Relaxed structures from a DFT study of these cases:
- an O vacancy with 2 N in place of 2 O beside it near the interface of amorphous Al2O3 on amorphous InGaZnO4
- an O vacancy near the interface of amorphous Al2O3 on amorphous InGaZnO4

They can include metastable forms and reference structures, such as a clean host or a free molecule. Learned potentials proposed many of the starting structures, and made any amorphous part.

A periodic cell (Al52Ga20In20N2O155Zn20, charge -2), relaxed in r2SCAN:
269
Lattice="11 0 0 0 11 0 0 0 25.6374" pbc="T T T"
O 7.578 9.488 0.239
O 0.307 9.94 0.227
Ga 8.295 3.784 0.309
In 2.543 3.947 0.484
Zn 6.947 0.27 0.72
Zn 3.557 0.6 0.722
O 5.737 7.178 0.736
Ga 5.643 5.246 1.112
O 8.936 5.381 1.068
In 3.546 7.514 1.094
O 1.385 7.743 1.118
In 9.436 9.124 1.059
O 5.823 3.21 1.179
O 3.801 5.407 1.216
In 10.943 6.168 1.154
O 9.108 2.694 1.562
O 3.348 9.842 1.556
O 0.384 0.987 1.744
O 3.067 2.253 1.677
Zn 0.014 2.918 1.684
Zn 1.48 9.652 1.868
O 0.928 4.533 2.179
O 5.804 0.356 2.346
O 9.768 7.575 2.493
O 8.815 10.622 2.456
Ga 5.815 2.183 2.654
O 6.319 5.431 2.881
Zn 8.486 5.858 2.934
Ga 10.393 0.286 3.127
O 4.149 7.721 3.09
Ga 2.861 2.103 3.494
Zn 8.877 2.867 3.473
O 0.466 9.756 3.549
In 4.236 9.912 3.473
O 7.216 2.088 3.85
O 1.179 6.795 3.78
O 4.615 2.724 3.969
Ga 1.337 4.938 3.99
In 6.015 7.31 3.987
Ga 10.805 7.994 3.993
O 2.867 0.388 4.081
In 7.322 10.945 4.128
O 9.445 4.535 4.159
O 1.575 3.049 4.348
Zn 5.076 4.705 4.326
O 6.033 9.341 4.298
O 10.106 1.456 4.51
O 7.931 6.906 4.646
Zn 2.965 7.149 4.584
O 3.189 5.178 4.659
Zn 1.685 10.266 5.149
O 3.098 8.955 5.279
O 8.71 10.07 5.423
Zn 0 2.998 5.621
Ga 5.649 2.437 5.684
O 6.195 0.725 5.829
In 8.236 5.001 5.807
O 10.534 8.101 5.765
N 6.277 4.21 5.906
O 0.722 4.924 5.891
O 5.035 6.874 5.873
In 8.449 8.189 6.388
In 9.738 0.489 6.495
In 2.609 4.101 6.46
O 3.978 2.438 6.636
Zn 10.973 6.479 6.83
O 0.727 10.685 6.776
In 4.467 8.595 6.866
O 9.57 2.607 7.014
O 1.3 2.506 7.181
Zn 5.539 5.515 7.231
N 9.032 6.255 7.306
Zn 2.623 1.031 7.431
O 6.606 8.903 7.443
O 1.53 7.516 7.635
O 3.971 10.571 7.606
In 6.123 0.009 7.78
Ga 0.774 9.18 7.91
O 8.26 0.341 8.047
O 3.879 4.755 8.025
O 6.077 2.119 8.417
Ga 4.394 2.976 8.477
In 8.113 2.402 8.576
O 10.112 8.979 8.719
In 0.101 3.024 8.831
Zn 8.443 5.635 9.025
O 4.266 8.235 8.979
O 6.299 5.997 9.081
O 3.201 1.754 9.274
Zn 2.444 7.101 9.257
O 1.845 9.922 9.309
Ga 3.708 9.958 9.51
O 9.219 3.857 9.568
In 6.744 8.319 9.617
O 10.457 1.168 9.699
O 1.591 3.969 9.892
In 8.876 10.602 9.985
O 5.358 10.716 9.972
Zn 1.097 0.372 10.232
O 4.789 3.494 10.334
Ga 5.039 5.33 10.308
Ga 10.216 7.887 10.26
O 8.606 6.962 10.447
O 0.728 6.905 10.456
O 7.818 1.498 10.595
Zn 5.826 1.643 10.573
O 3.465 6.326 10.668
Ga 2.854 2.861 10.848
O 10.052 9.405 11.394
O 1.944 1.383 11.58
In 1.303 5.254 11.591
In 9.146 2.71 11.661
O 3.39 9.351 11.658
Ga 4.318 7.516 11.889
O 5.625 5.954 12.007
O 10.88 3.689 12.134
Zn 7.73 6.239 12.076
O 5.895 8.552 12.052
Zn 5.131 10.384 12.138
O 5.088 1.282 12.341
O 2.916 4.059 12.309
O 8.139 4.416 12.429
O 10.102 1.131 12.893
Ga 0.947 1.286 13.085
Ga 9.869 8.928 13.15
Ga 2.34 9.099 13.231
Zn 4.387 4.788 13.254
O 8.348 7.763 13.289
O 3.321 7.363 13.417
O 0.618 8.231 13.461
O 0.713 5.502 13.698
Ga 5.899 2 13.765
Ga 6.714 8.484 13.776
O 7.749 2.142 13.904
Al 10.974 3.939 13.877
O 1.573 10.739 13.868
O 5.861 3.829 14.049
Al 7.76 3.993 14.085
O 6.374 10.246 14.098
O 1.012 2.6 14.352
Al 0.701 6.926 14.653
O 9.549 9.9 14.66
In 9.295 1.015 14.854
O 9.491 3.833 14.864
O 7.496 5.538 15.038
O 3.158 9.217 15.052
O 5.765 7.592 15.22
O 4.148 5.672 15.268
Al 3.701 7.494 15.257
O 5.334 1.424 15.466
O 10.258 7.186 15.621
Al 1.981 10.412 15.602
O 2.037 6.765 15.74
Al 6.237 10.917 15.705
Al 5.838 5.642 15.775
O 3.085 3.38 15.859
Al 8.683 6.452 16.032
Al 1.412 2.515 16.115
Al 2.526 5.047 16.094
Al 9.88 8.926 16.115
O 7.869 0.264 16.303
O 2.24 0.97 16.304
O 0.725 4.253 16.416
O 8.227 8.188 16.387
O 0.535 9.624 16.372
O 10.55 1.862 16.474
Al 4.603 2.742 16.453
Al 9.861 3.568 16.691
O 5.745 4.085 16.785
O 5.572 9.727 16.805
Al 6.534 8.174 16.924
O 8.075 2.797 17.247
O 8.942 5.127 17.208
O 4.003 7.66 17.287
O 6.651 6.349 17.366
Al 7.285 4.323 17.621
O 2.777 10.157 17.722
Al 7.913 1.153 17.82
O 2.631 5.216 17.87
Al 4.235 9.297 17.854
O 4.292 1.924 17.969
O 1.557 2.52 18.11
Al 1.036 9.568 18.08
Al 2.646 1.023 18.161
Al 2.785 6.88 18.332
O 10.299 3.475 18.539
Al 1.148 4.314 18.467
O 10.2 9.073 18.524
O 1.404 7.931 18.565
O 6.491 0.524 18.671
Al 10.906 1.778 18.693
O 6.76 8.475 18.714
O 9.34 0.803 18.792
O 0.117 5.741 18.841
O 0.878 0.17 18.854
Al 7.216 6.762 19.144
Al 9.474 5.026 19.215
O 7.472 4.722 19.34
O 8.953 6.817 19.347
Al 10.712 7.416 19.259
Al 5.117 1.492 19.501
O 4.579 9.33 19.645
Al 9.505 10.273 19.656
Al 6.401 9.948 19.796
O 3.341 0.858 19.922
O 3.479 6.755 19.959
O 1.855 4.259 20.291
O 5.963 6.375 20.354
O 0.451 1.884 20.486
O 5.993 2.786 20.469
O 8.014 10.149 20.515
Al 0.998 0.174 20.738
Al 6.159 4.611 20.789
Al 4.865 7.75 20.756
O 5.581 0.331 20.899
O 2.083 9.727 20.855
O 9.779 4.702 20.95
Al 2.944 5.458 21.02
O 0.125 7.457 20.988
Al 3.772 10.439 20.975
O 10.464 10.339 21.092
Al 1.312 3.023 21.439
O 6.223 8.758 21.473
O 4.375 4.566 21.62
Al 6.598 1.644 21.839
Al 0.072 5.773 21.813
Al 1.677 8.154 21.777
O 3.644 8.252 22.021
O 1.849 6.273 22.148
Al 7.599 9.611 22.149
O 8.266 2.331 22.256
O 7.189 4.854 22.307
Al 8.869 4.191 22.39
O 2.698 2.453 22.472
O 1.028 0.428 22.552
O 0.466 3.985 22.632
O 3.879 10.924 22.783
Al 4.142 3.369 22.913
Al 10.623 10.232 22.886
O 6.984 0.089 23.02
O 9.066 9.076 23.003
O 5.614 2.405 23.129
O 9.794 5.947 23.088
Al 2.485 0.867 23.318
O 0.771 8.836 23.271
O 5.029 6.423 23.623
Al 6.583 5.749 23.727
Al 4.159 7.898 23.651
Al 9.28 7.461 23.776
Al 5.355 10.807 23.777
Al 8.713 1.732 23.886
O 10.011 0.545 24.185
O 9.317 3.553 24.189
O 7.582 7.156 24.215
Al 0.1 3.953 24.324
O 5.377 9.1 24.277
O 4.043 3.457 24.678
O 2.835 8.052 24.762
O 2.166 0.593 24.984
Al 5.711 2.639 25.03
Al 1.055 8.409 25.018
O 6.682 4.584 25.095
O 5.198 0.812 25.235
O 7.504 1.954 25.179
O 0.977 5.181 25.195
O 10.269 7.692 25.224
Al 6.569 8.206 25.253
O 0.59 2.609 25.352
Al 0.457 0.772 25.524

A periodic cell (Al52Ga20In20N2O155Zn20, charge +4, net moment 2 μB), relaxed in HSE06:
269
Lattice="11 0 0 0 11 0 0 0 25.6374" pbc="T T T"
In 2.468 3.742 0.083
Ga 8.359 3.74 0.145
O 7.441 9.4 0.19
O 0.336 9.951 0.168
Zn 3.5 0.551 0.62
O 5.605 7.077 0.589
Zn 6.91 0.234 0.802
In 9.364 9.143 0.829
Ga 5.592 5.143 0.968
O 9.05 5.332 1.008
In 3.554 7.495 0.993
O 5.624 3.127 1.183
O 3.679 5.268 1.175
In 10.943 6.223 1.197
O 1.413 7.742 1.26
O 0.32 1.08 1.541
Zn 10.985 3.051 1.485
O 2.87 2.202 1.551
O 9.073 2.743 1.571
O 3.314 9.928 1.68
Zn 1.413 9.693 1.815
O 8.661 10.66 2.112
O 0.988 4.687 2.483
O 9.578 7.683 2.456
O 6.374 5.435 2.63
Zn 8.243 6.07 2.65
O 5.812 0.543 2.663
Ga 10.194 0.493 2.797
Ga 5.382 2.418 2.831
Zn 3.068 4.711 2.892
O 4.034 7.679 3.027
Ga 2.409 1.911 3.304
Zn 8.522 2.897 3.362
O 0.253 9.985 3.424
In 4.333 9.829 3.499
O 3.846 3.083 3.796
In 7.431 10.812 3.909
O 0.804 2.42 4.024
O 6.72 2.874 4.038
Ga 10.216 8.475 4.011
O 9.527 4.494 4.053
In 5.442 6.53 4.097
O 9.205 1.135 4.188
Ga 0.344 4.215 4.164
Zn 2.416 7.321 4.151
O 2.988 0.421 4.261
O 6.144 9.224 4.394
O 3.455 5.621 4.604
O 7.672 6.577 4.655
O 0.526 7.362 4.669
Zn 1.548 10.227 4.963
O 3.034 8.938 5.112
O 8.957 9.394 5.085
In 8.477 4.933 5.724
Ga 6.48 2.527 5.835
O 1.035 4.688 5.827
O 7.156 0.74 5.875
In 3.257 3.94 5.928
In 7.343 8.208 5.901
In 9.494 0.399 6.207
Zn 3.509 0.874 6.207
O 5.437 6.979 6.211
O 4.773 2.339 6.407
Zn 0.932 6.542 6.411
O 0.429 10.52 6.486
Zn 0.511 2.643 6.575
O 2.259 2.269 6.684
O 9.706 2.504 6.659
N 7.156 3.96 6.908
In 3.985 8.359 6.876
O 4.451 10.456 7.162
N 9.075 6.455 7.319
Zn 5.784 5.359 7.418
O 1.863 7.849 7.524
O 10.233 6.701 7.627
O 4.099 4.47 7.769
O 7.064 8.901 7.786
In 6.542 10.942 7.758
Ga 0.868 9.445 7.914
O 8.611 0.428 8.118
In 8.297 2.602 8.315
Ga 4.548 2.757 8.455
O 6.262 1.944 8.658
O 10.357 9.259 8.917
O 4.31 8.438 8.951
Ga 4.007 10.395 9.064
O 3.615 1.281 9.153
O 2.121 10.03 9.173
O 9.242 4.122 9.339
O 6.238 6.078 9.277
Zn 8.185 5.654 9.384
O 0.024 1.516 9.489
Zn 2.438 7.78 9.562
In 6.414 8.299 9.721
Zn 1.808 0.89 9.812
O 5.803 10.442 9.782
In 9.632 0.028 9.958
In 0.039 3.505 10.094
O 4.626 3.561 10.303
O 1.845 4.306 10.252
Ga 10.19 8.07 10.35
O 8.469 7.269 10.376
Zn 6.24 1.304 10.541
O 8.229 1.511 10.535
Ga 4.972 5.353 10.486
O 0.782 7.192 10.55
O 3.533 6.574 10.699
Ga 3.028 3.178 11.248
O 9.855 9.541 11.464
O 2.095 1.637 11.602
In 1.779 5.844 11.877
O 3.468 9.383 11.905
Ga 4.391 7.635 12.039
O 6.016 8.591 11.959
O 10.7 3.551 12.118
O 5.645 6.023 12.104
O 5.35 1.292 12.228
In 8.907 2.517 12.16
Zn 7.746 6.327 12.204
Zn 5.046 10.41 12.449
O 8.104 4.476 12.478
O 3.062 4.351 12.625
O 10.18 1.001 12.996
Ga 1.025 1.31 13.087
Ga 9.869 9.059 13.24
O 8.384 7.828 13.318
Ga 2.298 9.127 13.325
O 3.228 7.237 13.405
Zn 4.553 4.997 13.544
O 0.586 8.271 13.481
O 0.55 5.605 13.579
Ga 5.936 2.031 13.771
Al 10.967 3.987 13.833
O 7.812 2.141 13.933
Ga 6.776 8.509 13.858
O 1.643 10.799 13.903
O 5.942 3.818 14.107
O 6.274 10.246 14.104
Al 7.766 4.096 14.181
O 1.041 2.681 14.298
Al 0.622 6.947 14.692
O 9.539 9.896 14.8
O 9.5 3.88 14.85
In 9.368 0.973 14.993
O 3.157 9.189 15.044
O 7.483 5.62 15.091
O 5.769 7.642 15.227
Al 3.665 7.49 15.34
O 5.308 1.45 15.419
O 4.195 5.72 15.398
O 2.009 6.723 15.689
O 10.248 7.195 15.722
Al 2.034 10.429 15.666
Al 6.185 10.943 15.73
O 3.102 3.418 15.856
Al 5.869 5.719 15.937
Al 1.428 2.55 16.093
Al 2.5 5.049 16.145
Al 8.665 6.487 16.13
O 7.812 0.287 16.296
O 2.262 1.015 16.29
Al 9.905 8.926 16.286
O 0.723 4.272 16.393
O 8.217 8.223 16.415
O 0.586 9.616 16.369
O 10.587 1.896 16.456
Al 4.614 2.78 16.458
Al 9.897 3.601 16.705
O 5.784 4.104 16.832
O 5.554 9.745 16.829
Al 6.554 8.236 16.973
O 8.112 2.766 17.23
O 8.93 5.114 17.234
O 3.958 7.678 17.287
O 6.663 6.417 17.421
Al 7.33 4.255 17.667
O 2.782 10.171 17.663
Al 7.903 1.141 17.831
O 4.304 1.924 17.944
O 2.604 5.232 17.896
Al 4.226 9.303 17.877
Al 2.655 1.045 18.143
O 1.557 2.529 18.107
Al 1.065 9.564 18.075
Al 2.782 6.884 18.37
O 10.171 9.049 18.417
Al 1.158 4.301 18.521
O 10.301 3.471 18.562
O 1.397 7.932 18.597
O 6.492 0.519 18.696
Al 10.917 1.774 18.695
O 6.784 8.504 18.749
O 0.884 0.161 18.84
O 9.355 0.777 18.75
O 0.118 5.707 18.926
Al 7.237 6.79 19.17
Al 9.472 5.005 19.292
Al 10.716 7.394 19.272
O 7.492 4.685 19.368
O 8.965 6.804 19.371
Al 5.098 1.461 19.471
O 4.588 9.318 19.648
Al 9.501 10.246 19.607
Al 6.411 9.949 19.821
O 3.384 0.81 19.886
O 3.535 6.734 19.95
O 1.896 4.236 20.284
O 5.959 2.77 20.436
O 6.005 6.373 20.377
O 0.456 1.867 20.484
O 8.035 10.15 20.522
Al 0.981 0.152 20.713
Al 4.892 7.74 20.748
Al 6.153 4.603 20.752
O 2.075 9.719 20.838
O 5.606 0.301 20.931
Al 2.987 5.436 21.002
O 0.121 7.43 20.999
O 10.474 10.266 21.034
Al 3.764 10.385 20.969
O 9.728 4.685 21.063
Al 1.347 3.001 21.422
O 6.239 8.753 21.476
O 4.413 4.533 21.598
Al 6.557 1.629 21.726
Al 1.686 8.13 21.737
Al 0.15 5.734 21.802
O 3.653 8.273 21.985
O 1.92 6.291 22.108
Al 7.652 9.528 22.124
O 8.227 2.153 22.212
Al 8.758 3.899 22.319
O 7.163 4.725 22.291
O 2.741 2.378 22.394
O 0.987 0.391 22.538
O 0.613 4.02 22.614
Al 4.203 3.258 22.796
Al 10.637 10.15 22.82
O 3.886 10.882 22.778
O 9.102 8.982 22.983
O 7.109 0.003 23.123
O 5.621 2.232 23.118
Al 2.478 0.82 23.232
O 10.193 5.958 23.304
O 0.795 8.806 23.251
O 5.082 6.44 23.597
Al 4.135 7.874 23.6
Al 6.597 5.669 23.682
Al 8.405 1.255 23.772
Al 9.362 7.392 23.774
Al 5.372 10.781 23.755
O 9.936 0.428 24.139
O 9.238 3.687 24.086
Al 10.944 4.303 24.187
O 7.647 7.045 24.189
O 5.334 9.07 24.228
O 4.106 3.43 24.56
O 2.811 8.019 24.76
O 2.129 0.705 24.909
Al 5.712 2.554 25.035
Al 1.05 8.419 24.983
O 6.657 4.5 25.089
Al 6.51 8.097 25.128
O 7.499 1.902 25.174
O 0.489 2.75 25.205
O 5.216 0.727 25.284
Al 0.39 0.838 25.338
O 0.991 5.202 25.324
O 10.307 7.7 25.258

A periodic cell (Al52Ga20In20N2O155Zn20, charge +3, net moment 1 μB), relaxed in HSE06:
269
Lattice="11 0 0 0 11 0 0 0 25.6374" pbc="T T T"
In 2.52 3.685 0.113
O 0.297 9.922 0.081
Ga 8.38 3.718 0.174
O 7.464 9.399 0.154
O 5.608 7.073 0.548
Zn 3.537 0.492 0.596
Zn 6.921 0.223 0.819
In 9.366 9.114 0.832
Ga 5.624 5.149 0.961
In 3.55 7.503 0.979
O 5.662 3.123 1.147
O 3.712 5.247 1.144
O 9.125 5.279 1.06
O 1.417 7.825 1.152
In 10.984 6.275 1.271
O 0.323 0.897 1.534
O 2.936 2.135 1.494
Zn 10.964 2.853 1.522
O 9.043 2.673 1.588
O 3.314 9.876 1.639
Zn 1.384 9.762 1.773
O 8.596 10.617 2.143
O 9.568 7.685 2.473
O 5.808 0.529 2.634
O 6.387 5.455 2.626
Zn 8.275 6.022 2.695
Ga 10.139 0.409 2.789
Ga 5.42 2.407 2.786
Zn 3.2 4.838 2.934
O 1.3 5.639 2.933
O 4.004 7.624 3.011
Ga 2.449 1.984 3.259
O 0.854 2.942 3.34
Zn 8.611 2.939 3.42
O 0.207 9.936 3.412
In 4.266 9.772 3.49
O 3.901 3.11 3.727
In 7.381 10.829 3.949
O 6.764 2.828 3.989
O 9.553 4.593 4.032
Ga 0.407 4.583 4.137
In 5.487 6.598 4.112
Zn 2.26 7.193 4.103
Ga 10.127 8.482 4.065
O 2.892 0.424 4.172
O 9.299 1.174 4.206
O 6.081 9.227 4.415
O 3.584 5.643 4.697
O 7.662 6.639 4.663
O 0.396 7.478 4.878
Zn 1.496 10.171 4.946
O 2.962 8.882 5.045
O 8.88 9.468 5.096
Ga 6.462 2.59 5.788
In 8.603 5.06 5.809
O 7.147 0.792 5.871
In 3.305 3.974 5.907
O 0.994 4.767 5.892
In 7.327 8.23 5.958
Zn 3.479 0.896 6.137
O 2.134 2.284 6.146
In 9.505 0.467 6.236
O 5.45 7.041 6.255
O 4.753 2.352 6.389
O 0.427 10.575 6.487
Zn 0.484 2.881 6.584
Zn 0.741 6.62 6.592
O 9.704 2.581 6.693
N 7.141 4.011 6.835
In 3.922 8.363 6.835
O 4.409 10.474 7.1
Zn 5.774 5.386 7.401
N 9.088 6.277 7.479
O 1.865 7.927 7.562
O 4.076 4.475 7.78
O 7.086 8.975 7.828
In 6.518 10.994 7.753
O 10.268 6.689 7.878
Ga 0.852 9.5 7.918
O 8.582 0.518 8.124
In 8.234 2.687 8.282
Ga 4.548 2.793 8.474
O 6.236 1.979 8.687
O 4.279 8.479 8.921
O 10.329 9.322 8.898
O 3.507 1.337 9.002
Ga 3.957 10.437 8.998
Zn 8.187 5.767 9.18
O 2.091 10.081 9.201
O 6.172 6.116 9.266
O 10.993 1.553 9.523
O 9.076 4.074 9.534
Zn 2.426 7.83 9.573
In 6.358 8.317 9.704
Zn 1.77 0.922 9.841
O 5.718 10.493 9.76
In 9.604 0.044 9.966
In 10.962 3.558 10.088
O 1.793 4.313 10.245
O 4.585 3.574 10.32
Ga 10.153 8.053 10.264
O 8.431 7.276 10.392
Ga 4.952 5.371 10.476
Zn 6.221 1.293 10.566
O 8.173 1.411 10.634
O 0.773 7.234 10.562
O 3.509 6.593 10.703
Ga 2.982 3.208 11.256
O 9.861 9.517 11.441
O 2.12 1.633 11.623
In 1.744 5.868 11.861
O 5.997 8.602 11.946
O 3.45 9.376 11.926
Ga 4.38 7.632 12.046
In 8.891 2.533 12.146
O 10.705 3.539 12.129
O 5.63 6.022 12.103
Zn 7.773 6.307 12.12
O 5.317 1.292 12.252
O 8.105 4.474 12.514
Zn 5.027 10.408 12.453
O 3.028 4.382 12.628
O 10.183 1.014 13.001
Ga 1.024 1.311 13.093
Ga 9.859 9.024 13.202
O 8.378 7.795 13.313
Ga 2.287 9.124 13.341
O 3.242 7.233 13.431
Zn 4.55 4.995 13.53
O 0.589 8.259 13.495
O 0.542 5.597 13.583
Ga 5.934 2.028 13.781
Al 10.963 3.977 13.833
Ga 6.772 8.483 13.836
O 7.809 2.14 13.946
O 1.637 10.799 13.919
O 5.929 3.814 14.129
O 6.272 10.222 14.105
Al 7.766 4.085 14.2
O 1.048 2.682 14.31
Al 0.63 6.931 14.696
O 9.54 9.873 14.769
O 9.508 3.874 14.869
In 9.374 0.956 14.978
O 7.484 5.595 15.12
O 3.145 9.176 15.064
O 5.774 7.623 15.229
Al 3.667 7.473 15.337
O 5.32 1.432 15.433
O 4.195 5.7 15.409
O 2.011 6.701 15.702
O 10.254 7.176 15.724
Al 2.024 10.418 15.677
Al 6.196 10.921 15.726
O 3.107 3.397 15.871
Al 5.868 5.693 15.946
Al 1.429 2.535 16.102
Al 8.676 6.464 16.134
Al 2.514 5.031 16.156
Al 9.902 8.909 16.249
O 7.827 0.262 16.293
O 2.262 1.001 16.306
O 0.733 4.253 16.428
O 8.226 8.201 16.421
O 0.57 9.611 16.38
O 10.591 1.879 16.458
Al 4.621 2.759 16.469
Al 9.899 3.581 16.714
O 5.56 9.727 16.829
O 5.785 4.083 16.855
Al 6.557 8.213 16.967
O 8.117 2.748 17.229
O 8.938 5.099 17.248
O 3.966 7.658 17.289
O 6.664 6.396 17.432
Al 7.34 4.24 17.674
O 2.776 10.149 17.67
Al 7.915 1.12 17.826
O 2.618 5.21 17.91
Al 4.226 9.286 17.869
O 4.305 1.9 17.954
O 1.562 2.509 18.129
Al 1.057 9.541 18.086
Al 2.656 1.023 18.154
Al 2.792 6.865 18.373
O 10.186 9.022 18.448
Al 1.156 4.286 18.515
O 10.3 3.447 18.576
O 1.407 7.909 18.6
O 6.503 0.497 18.688
Al 10.923 1.757 18.713
O 6.802 8.486 18.743
O 9.362 0.758 18.754
O 0.888 0.143 18.851
O 0.115 5.69 18.905
Al 7.25 6.777 19.172
Al 9.483 4.982 19.312
Al 10.727 7.37 19.284
O 7.517 4.652 19.379
O 8.973 6.78 19.407
Al 5.107 1.43 19.473
O 4.6 9.291 19.637
Al 9.512 10.228 19.612
Al 6.424 9.926 19.814
O 3.392 0.775 19.891
O 3.542 6.711 19.956
O 1.868 4.236 20.309
O 5.979 2.739 20.427
O 6.015 6.342 20.365
O 0.461 1.847 20.504
O 8.045 10.136 20.519
Al 0.99 0.128 20.721
Al 6.173 4.573 20.747
Al 4.91 7.712 20.739
O 2.076 9.688 20.832
O 5.621 0.273 20.923
Al 3.002 5.411 21.006
O 0.155 7.376 21.007
O 10.481 10.244 21.04
Al 3.77 10.339 20.969
O 9.774 4.651 21.086
Al 1.347 2.982 21.445
O 6.262 8.722 21.458
O 4.426 4.492 21.574
Al 6.58 1.598 21.714
Al 1.704 8.101 21.742
Al 0.192 5.695 21.84
O 3.678 8.275 21.966
O 1.961 6.267 22.138
Al 7.669 9.498 22.116
O 8.245 2.136 22.203
Al 8.782 3.875 22.334
O 7.19 4.704 22.284
O 2.757 2.344 22.383
O 1.005 0.355 22.541
O 0.656 3.99 22.68
Al 4.22 3.225 22.78
Al 10.644 10.117 22.823
O 3.904 10.858 22.768
O 9.116 8.944 22.973
O 5.642 2.208 23.101
O 7.125 10.982 23.1
Al 2.497 0.788 23.227
O 0.801 8.767 23.238
O 10.237 5.926 23.338
O 5.104 6.407 23.53
Al 4.162 7.842 23.577
Al 6.62 5.65 23.673
Al 5.394 10.758 23.738
Al 8.413 1.235 23.76
Al 9.384 7.361 23.781
O 9.938 0.409 24.099
O 9.254 3.659 24.102
O 7.664 7.026 24.178
O 5.361 9.045 24.196
Al 10.959 4.253 24.253
O 4.129 3.405 24.538
O 2.833 7.977 24.713
O 2.143 0.652 24.898
Al 5.735 2.531 25.02
Al 1.066 8.394 24.975
O 6.7 4.503 25.086
Al 6.535 8.09 25.114
O 7.512 1.879 25.159
O 0.481 2.671 25.245
O 5.239 0.701 25.261
Al 0.394 0.774 25.304
O 10.302 7.661 25.269
O 0.977 5.093 25.477
